Relaxed structures from a DFT study of the etch step (*Si)(*SiH)2SiF + HF(g) + H2O(g) → (*SiH)2SiF2 + *SiH + H2O(g) (HF breaking the Si-Si back bond, with H2O as the proton's relay) on Si(110), with one H on each top Si atom

They can include metastable forms, forms that only their symmetry keeps from distorting, and reference structures, such as a clean host or a free molecule. Many lattices were held, and may come from another functional. Learned potentials proposed many of the starting structures, and made any amorphous part.

A slab (2 F, 26 H, 1 O and 60 Si atoms), relaxed in r2SCAN+rVV10 with the first 24 atoms held:
89
Lattice="11.531 0 0 0 10.8715 0 0 0 27.5" pbc="T T F"
H 0 0.874 6
H 3.844 0.874 6
H 7.687 0.874 6
H 1.922 3.203 6
H 5.766 3.203 6
H 9.609 3.203 6
H 0 6.309 6
H 3.844 6.309 6
H 7.687 6.309 6
H 1.922 8.639 6
H 5.766 8.639 6
H 9.609 8.639 6
Si 0 0 7.214
Si 3.844 0 7.214
Si 7.687 0 7.214
Si 1.922 4.077 7.214
Si 5.766 4.077 7.214
Si 9.609 4.077 7.214
Si 0 5.436 7.214
Si 3.844 5.436 7.214
Si 7.687 5.436 7.214
Si 1.922 9.513 7.214
Si 5.766 9.513 7.214
Si 9.609 9.513 7.214
Si 0 1.37 9.115
Si 3.85 1.358 9.131
Si 7.681 1.358 9.132
Si 1.929 2.711 9.119
Si 5.766 2.721 9.149
Si 9.602 2.711 9.119
Si 0 6.795 9.125
Si 3.849 6.793 9.123
Si 7.682 6.793 9.122
Si 1.926 8.154 9.123
Si 5.766 8.16 9.13
Si 9.605 8.154 9.123
Si 0.001 0.021 11.029
Si 1.931 4.057 11.038
Si 9.6 4.057 11.038
Si 0 5.394 11.014
Si 3.851 5.417 11.027
Si 7.68 5.417 11.026
Si 1.919 9.538 11.021
Si 5.766 9.534 11.043
Si 9.613 9.539 11.021
Si 3.849 0.025 11.07
Si 7.682 0.024 11.07
Si 5.766 4.051 11.108
Si 0 6.746 12.912
Si 3.83 6.824 12.892
Si 7.701 6.826 12.89
Si 1.89 8.128 12.884
Si 9.642 8.13 12.885
Si 5.765 8.16 12.943
Si 0 1.36 12.964
Si 3.851 1.363 13.023
Si 7.681 1.363 13.024
Si 1.926 2.714 12.972
Si 9.606 2.714 12.972
Si 5.766 2.754 13.119
Si 3.788 5.535 14.828
Si 7.745 5.538 14.825
Si 1.886 9.434 14.803
Si 9.644 9.436 14.805
Si 0 10.816 14.836
Si 1.931 4.107 14.861
Si 9.6 4.108 14.861
Si 0 5.429 14.858
Si 5.765 9.491 14.879
Si 3.787 10.775 14.875
Si 7.742 10.775 14.877
Si 5.768 4.314 14.962
F 5.762 1.602 15.817
H 3.724 6.442 16.015
H 7.81 6.444 16.013
H 1.858 8.558 16.015
H 9.672 8.559 16.017
H 3.574 0.652 16.15
H 0.001 0.779 16.077
H 1.973 3.253 16.088
H 9.556 3.257 16.089
H 0 6.328 16.052
H 5.765 8.584 16.074
H 7.951 0.653 16.152
F 5.774 3.905 16.533
H 5.756 1.309 16.743
H 4.97 0.008 18.098
O 5.746 0.581 18.102
H 6.506 10.858 18.101

A slab (2 F, 26 H, 1 O and 60 Si atoms), relaxed in r2SCAN+rVV10 with the first 24 atoms held:
89
Lattice="11.531 0 0 0 10.8715 0 0 0 27.5" pbc="T T F"
H 0 0.874 6
H 3.844 0.874 6
H 7.687 0.874 6
H 1.922 3.203 6
H 5.766 3.203 6
H 9.609 3.203 6
H 0 6.309 6
H 3.844 6.309 6
H 7.687 6.309 6
H 1.922 8.639 6
H 5.766 8.639 6
H 9.609 8.639 6
Si 0 0 7.214
Si 3.844 0 7.214
Si 7.687 0 7.214
Si 1.922 4.077 7.214
Si 5.766 4.077 7.214
Si 9.609 4.077 7.214
Si 0 5.436 7.214
Si 3.844 5.436 7.214
Si 7.687 5.436 7.214
Si 1.922 9.513 7.214
Si 5.766 9.513 7.214
Si 9.609 9.513 7.214
Si 0 1.366 9.119
Si 3.852 1.361 9.123
Si 7.679 1.361 9.123
Si 1.927 2.715 9.123
Si 5.766 2.731 9.146
Si 9.604 2.715 9.123
Si 0 6.8 9.125
Si 3.847 6.791 9.128
Si 7.685 6.791 9.128
Si 5.766 8.149 9.119
Si 1.927 8.154 9.127
Si 9.604 8.154 9.127
Si 0 0.004 11.031
Si 1.93 4.078 11.036
Si 9.601 4.078 11.037
Si 0 5.422 11.029
Si 3.87 5.41 11.031
Si 7.662 5.41 11.031
Si 1.927 9.528 11.037
Si 5.766 9.524 11.023
Si 9.604 9.528 11.037
Si 3.854 0.021 11.054
Si 7.677 0.021 11.054
Si 5.766 4.018 11.123
Si 0 1.378 12.934
Si 3.943 1.447 12.934
Si 7.588 1.446 12.935
Si 1.949 2.7 12.94
Si 9.582 2.7 12.942
Si 3.845 6.787 12.929
Si 7.687 6.788 12.93
Si 1.914 8.134 12.929
Si 5.766 8.142 12.923
Si 9.617 8.135 12.93
Si 0 6.765 12.952
Si 5.765 2.941 13.242
Si 3.82 10.823 14.739
Si 7.71 10.824 14.741
Si 0 0.009 14.83
Si 1.939 4.051 14.849
Si 1.892 9.503 14.831
Si 5.765 9.503 14.836
Si 9.638 9.505 14.832
Si 9.592 4.052 14.851
Si 0 5.38 14.857
Si 3.686 5.611 14.95
Si 7.847 5.613 14.951
Si 5.767 5.09 15.876
H 3.199 6.638 15.93
H 8.334 6.642 15.929
H 3.741 0.777 16.025
H 7.788 0.777 16.029
H 0.003 0.85 16.067
H 1.953 3.193 16.076
H 9.576 3.194 16.078
H 0 6.247 16.075
H 1.913 8.695 16.086
H 5.764 8.661 16.073
H 9.617 8.697 16.086
H 4.95 0.907 16.71
H 6.581 0.907 16.717
F 5.771 3.657 16.715
H 5.764 2.241 17.082
O 5.763 1.24 17.223
F 5.766 6.038 17.192

A slab (2 F, 26 H, 1 O and 60 Si atoms), relaxed in r2SCAN+rVV10 with the first 24 atoms held:
89
Lattice="11.531 0 0 0 10.8715 0 0 0 27.5" pbc="T T F"
H 0 0.874 6
H 3.844 0.874 6
H 7.687 0.874 6
H 1.922 3.203 6
H 5.766 3.203 6
H 9.609 3.203 6
H 0 6.309 6
H 3.844 6.309 6
H 7.687 6.309 6
H 1.922 8.639 6
H 5.766 8.639 6
H 9.609 8.639 6
Si 0 0 7.214
Si 3.844 0 7.214
Si 7.687 0 7.214
Si 1.922 4.077 7.214
Si 5.766 4.077 7.214
Si 9.609 4.077 7.214
Si 0 5.436 7.214
Si 3.844 5.436 7.214
Si 7.687 5.436 7.214
Si 1.922 9.513 7.214
Si 5.766 9.513 7.214
Si 9.609 9.513 7.214
Si 0 1.36 9.128
Si 3.84 1.358 9.123
Si 7.69 1.358 9.124
Si 1.921 2.72 9.128
Si 5.765 2.709 9.107
Si 9.609 2.72 9.128
Si 0 6.794 9.126
Si 3.842 6.797 9.132
Si 7.688 6.797 9.131
Si 1.919 8.154 9.127
Si 5.765 8.152 9.127
Si 9.611 8.154 9.127
Si -0.001 0.005 11.049
Si 1.924 4.084 11.045
Si 5.764 4.08 11.001
Si 9.606 4.084 11.044
Si -0.001 5.438 11.047
Si 1.916 9.508 11.048
Si 5.764 9.509 11.046
Si 9.613 9.508 11.048
Si 3.841 10.862 11.032
Si 7.688 10.861 11.035
Si 3.847 5.439 11.055
Si 7.682 5.439 11.054
Si 3.833 1.34 12.95
Si 5.763 2.67 12.861
Si 7.694 1.342 12.952
Si 11.53 1.381 12.96
Si 1.934 2.723 12.957
Si 9.595 2.723 12.957
Si -0.001 6.787 12.972
Si 3.861 6.798 12.98
Si 7.666 6.799 12.979
Si 1.923 8.147 12.968
Si 9.605 8.146 12.968
Si 5.764 8.185 12.992
H 5.762 3.603 14.03
Si 3.83 0.007 14.881
Si 7.694 0.004 14.881
Si 11.53 0.007 14.855
Si 1.938 4.067 14.881
Si 9.589 4.069 14.88
Si -0.001 5.397 14.87
Si 1.914 9.533 14.865
Si 9.614 9.533 14.864
Si 5.761 9.551 14.919
Si 3.718 5.601 15.007
Si 7.809 5.602 15.005
Si 5.764 4.931 15.991
H 3.265 6.631 15.994
H 8.263 6.632 15.992
H 3.767 0.927 16.05
H 7.749 0.915 16.059
H 11.53 0.87 16.076
H 1.925 3.192 16.091
H 9.599 3.195 16.091
H 11.53 6.263 16.088
H 5.762 8.648 16.108
H 1.885 8.687 16.094
H 9.642 8.689 16.095
F 5.768 3.371 16.417
F 5.765 5.667 17.416
H 5.683 1.577 17.503
O 5.618 0.684 17.863
H 6.19 0.693 18.637

A slab (2 F, 26 H, 1 O and 60 Si atoms), relaxed in r2SCAN+rVV10 with the first 24 atoms held:
89
Lattice="11.531 0 0 0 10.8715 0 0 0 27.5" pbc="T T F"
H 0 0.874 6
H 3.844 0.874 6
H 7.687 0.874 6
H 1.922 3.203 6
H 5.766 3.203 6
H 9.609 3.203 6
H 0 6.309 6
H 3.844 6.309 6
H 7.687 6.309 6
H 1.922 8.639 6
H 5.766 8.639 6
H 9.609 8.639 6
Si 0 0 7.214
Si 3.844 0 7.214
Si 7.687 0 7.214
Si 1.922 4.077 7.214
Si 5.766 4.077 7.214
Si 9.609 4.077 7.214
Si 0 5.436 7.214
Si 3.844 5.436 7.214
Si 7.687 5.436 7.214
Si 1.922 9.513 7.214
Si 5.766 9.513 7.214
Si 9.609 9.513 7.214
Si 0 1.358 9.126
Si 3.844 1.359 9.127
Si 7.689 1.358 9.127
Si 1.922 2.716 9.123
Si 5.767 2.715 9.124
Si 9.61 2.717 9.127
Si 0 6.796 9.126
Si 3.844 6.799 9.123
Si 7.688 6.797 9.125
Si 1.921 8.154 9.126
Si 5.766 8.155 9.126
Si 9.611 8.155 9.127
Si 0.002 0.001 11.046
Si 3.843 -0.001 11.046
Si 1.922 4.078 11.035
Si 5.767 4.083 11.036
Si 9.612 4.078 11.044
Si 0.001 5.437 11.045
Si 3.843 5.436 11.035
Si 7.69 5.436 11.041
Si 1.922 9.511 11.045
Si 5.766 9.514 11.046
Si 9.613 9.511 11.046
Si 7.69 10.87 11.046
Si 5.767 2.711 12.949
Si 0.007 1.366 12.961
Si 3.836 1.365 12.961
Si 7.695 1.359 12.963
Si 1.923 2.736 12.959
Si 9.613 2.722 12.963
Si 0.003 6.782 12.973
Si 3.846 6.791 12.953
Si 7.688 6.798 12.957
Si 1.921 8.148 12.961
Si 9.617 8.149 12.963
Si 5.764 8.154 12.965
Si 5.765 4.119 14.825
Si 1.922 4.082 14.886
Si 9.619 4.083 14.878
Si 0.006 5.428 14.897
Si 3.833 5.442 14.878
Si 7.703 5.434 14.872
Si 1.922 9.516 14.87
Si 5.768 9.525 14.873
Si 9.613 9.521 14.869
Si 0.004 10.863 14.866
Si 3.841 10.861 14.864
Si 7.692 10.863 14.871
H 1.923 3.144 16.044
H 0.005 0.859 16.083
H 3.838 0.862 16.081
H 7.692 0.865 16.083
H 9.603 3.206 16.087
H 3.879 6.331 16.073
H 7.679 6.305 16.085
H 11.528 6.31 16.099
H 1.925 8.647 16.086
H 5.763 8.655 16.088
H 9.616 8.651 16.084
F 5.752 3.163 16.166
H 4.541 3.187 17.572
F 2.174 5.146 17.896
H 2.815 4.452 18.056
H 3.414 2.406 18.263
O 3.86 3.259 18.259

A slab (2 F, 26 H, 1 O and 60 Si atoms), relaxed in r2SCAN+rVV10 with the first 24 atoms held:
89
Lattice="11.531 0 0 0 10.8715 0 0 0 27.5" pbc="T T F"
H 0 0.874 6
H 3.844 0.874 6
H 7.687 0.874 6
H 1.922 3.203 6
H 5.766 3.203 6
H 9.609 3.203 6
H 0 6.309 6
H 3.844 6.309 6
H 7.687 6.309 6
H 1.922 8.639 6
H 5.766 8.639 6
H 9.609 8.639 6
Si 0 0 7.214
Si 3.844 0 7.214
Si 7.687 0 7.214
Si 1.922 4.077 7.214
Si 5.766 4.077 7.214
Si 9.609 4.077 7.214
Si 0 5.436 7.214
Si 3.844 5.436 7.214
Si 7.687 5.436 7.214
Si 1.922 9.513 7.214
Si 5.766 9.513 7.214
Si 9.609 9.513 7.214
Si 0.001 1.359 9.127
Si 3.843 1.361 9.125
Si 7.689 1.361 9.122
Si 1.922 2.719 9.127
Si 5.766 2.717 9.124
Si 9.61 2.719 9.127
Si 0.001 6.794 9.126
Si 3.844 6.796 9.125
Si 7.689 6.797 9.125
Si 1.922 8.153 9.126
Si 5.766 8.152 9.126
Si 9.612 8.153 9.127
Si 0.002 0 11.045
Si 1.922 4.08 11.045
Si 5.768 4.084 11.038
Si 9.611 4.079 11.044
Si 0.001 5.438 11.045
Si 3.845 5.438 11.044
Si 7.69 5.44 11.044
Si 1.923 9.512 11.044
Si 5.767 9.512 11.043
Si 9.612 9.511 11.044
Si 3.845 10.87 11.04
Si 7.691 10.868 11.031
Si 7.695 1.342 12.95
Si 5.773 2.703 12.944
Si 0 1.358 12.964
Si 3.843 1.356 12.959
Si 1.923 2.716 12.959
Si 9.608 2.714 12.958
Si 0 6.798 12.963
Si 3.853 6.801 12.96
Si 7.688 6.804 12.958
Si 1.924 8.154 12.964
Si 5.77 8.169 12.974
Si 9.613 8.163 12.971
Si 5.772 4.102 14.829
Si 1.919 4.081 14.869
Si 9.612 4.081 14.867
Si 0 5.426 14.869
Si 3.838 5.428 14.87
Si 7.698 5.437 14.871
Si 1.925 9.523 14.87
Si 5.772 9.531 14.894
Si 9.612 9.52 14.891
Si 0.002 10.862 14.874
Si 3.846 10.864 14.87
Si 7.698 10.869 14.874
H 7.724 0.955 16.014
H 0.012 0.868 16.084
H 3.826 0.88 16.072
H 1.92 3.213 16.086
H 9.611 3.214 16.083
H 3.857 6.293 16.088
H 7.679 6.302 16.088
H 11.53 6.293 16.086
H 1.927 8.649 16.082
H 5.757 8.644 16.092
H 9.618 8.639 16.094
F 5.781 3.144 16.166
H 5.889 1.661 17.423
F 7.543 9.961 17.918
H 6.943 10.698 18.025
O 5.924 1.054 18.177
H 6.109 1.61 18.94

A slab (2 F, 26 H, 1 O and 60 Si atoms), relaxed in r2SCAN+rVV10 with the first 24 atoms held:
89
Lattice="11.531 0 0 0 10.8715 0 0 0 27.5" pbc="T T F"
H 0 0.874 6
H 3.844 0.874 6
H 7.687 0.874 6
H 1.922 3.203 6
H 5.766 3.203 6
H 9.609 3.203 6
H 0 6.309 6
H 3.844 6.309 6
H 7.687 6.309 6
H 1.922 8.639 6
H 5.766 8.639 6
H 9.609 8.639 6
Si 0 0 7.214
Si 3.844 0 7.214
Si 7.687 0 7.214
Si 1.922 4.077 7.214
Si 5.766 4.077 7.214
Si 9.609 4.077 7.214
Si 0 5.436 7.214
Si 3.844 5.436 7.214
Si 7.687 5.436 7.214
Si 1.922 9.513 7.214
Si 5.766 9.513 7.214
Si 9.609 9.513 7.214
Si 0 1.36 9.126
Si 3.842 1.36 9.127
Si 7.687 1.36 9.125
Si 1.921 2.718 9.126
Si 5.765 2.716 9.124
Si 9.609 2.718 9.126
Si 0 6.795 9.126
Si 3.844 6.796 9.125
Si 7.687 6.796 9.125
Si 1.921 8.153 9.126
Si 5.765 8.154 9.125
Si 9.61 8.153 9.126
Si 3.843 0 11.044
Si 7.686 -0.001 11.041
Si 11.53 -0.001 11.042
Si 1.922 4.076 11.044
Si 5.766 4.08 11.039
Si 9.608 4.077 11.044
Si 0 5.434 11.043
Si 3.843 5.436 11.042
Si 7.687 5.437 11.042
Si 1.921 9.514 11.041
Si 5.764 9.514 11.041
Si 9.607 9.513 11.042
Si 7.687 1.348 12.965
Si -0.001 1.36 12.959
Si 3.843 1.35 12.968
Si 1.924 2.714 12.96
Si 5.765 2.709 12.952
Si 9.605 2.713 12.958
Si 3.849 6.802 12.954
Si 7.679 6.802 12.954
Si 11.53 6.797 12.957
Si 1.921 8.154 12.958
Si 5.764 8.171 12.968
Si 9.607 8.154 12.959
Si 5.764 4.097 14.846
Si 1.919 4.086 14.866
Si 9.609 4.084 14.864
Si 3.837 5.433 14.865
Si 7.691 5.433 14.865
Si 11.529 5.427 14.862
Si 1.923 9.523 14.865
Si 5.765 9.521 14.893
Si 9.605 9.522 14.866
Si 3.844 10.865 14.887
Si 7.685 10.866 14.886
Si 11.529 10.859 14.863
H 3.822 0.879 16.086
H 7.709 0.886 16.08
H 11.529 0.859 16.079
H 1.917 3.221 16.085
H 9.611 3.219 16.083
H 3.843 6.302 16.081
H 7.685 6.301 16.082
H 11.527 6.295 16.08
H 1.908 8.644 16.074
H 5.764 8.603 16.067
H 9.619 8.645 16.077
F 5.765 3.155 16.166
F 5.845 10.72 17.913
H 5.789 10.296 18.758
O 5.705 9.715 20.303
H 4.943 10.113 20.736
H 6.47 10.034 20.793
